Relaxed crystal structures

La2SiAs (Cmcm), relaxed in r2SCAN+rVV10:
{"group": "Cmcm", "cell": {"a": 4.48, "b": 24.24, "c": 4.138}, "sites": [["La", "4c", 0, 0.0656, 0.25], ["La", "4c", 0, 0.3125, 0.25], ["Si", "4c", 0, 0.4684, 0.25], ["As", "4c", 0, 0.1877, 0.25]]}

HfCuSiAs (P4/nmm), relaxed in r2SCAN+rVV10:
{"group": "P4/nmm", "origin": 2, "cell": {"a": 3.614, "c": 9.62}, "sites": [["Hf", "2c", 0.25, 0.25, 0.2805], ["Cu", "2a", 0.75, 0.25, 0], ["Si", "2b", 0.75, 0.25, 0.5], ["As", "2c", 0.25, 0.25, 0.821]]}

Rb2Zn3SiAs4 (C222), relaxed in r2SCAN+rVV10:
{"group": "C222", "cell": {"a": 5.724, "b": 14.58, "c": 5.702}, "sites": [["Rb", "4k", 0.25, 0.25, 0.2417], ["Zn", "2a", 0, 0, 0], ["Zn", "2b", 0, 0.5, 0], ["Zn", "2c", 0.5, 0, 0.5], ["Si", "2d", 0, 0, 0.5], ["As", "8l", 0.2348, 0.1026, 0.734]]}

Rb2Zn3SiAs4 (Ibam), relaxed in r2SCAN+rVV10:
{"group": "Ibam", "cell": {"a": 5.749, "b": 11.411, "c": 14.551}, "sites": [["Rb", "8j", 0.2293, 0.3721, 0], ["Si", "4a", 0, 0, 0.25], ["Zn", "4b", 0.5, 0, 0.25], ["Zn", "8g", 0, 0.2623, 0.25], ["As", "16k", 0.2244, 0.1186, 0.1481]]}
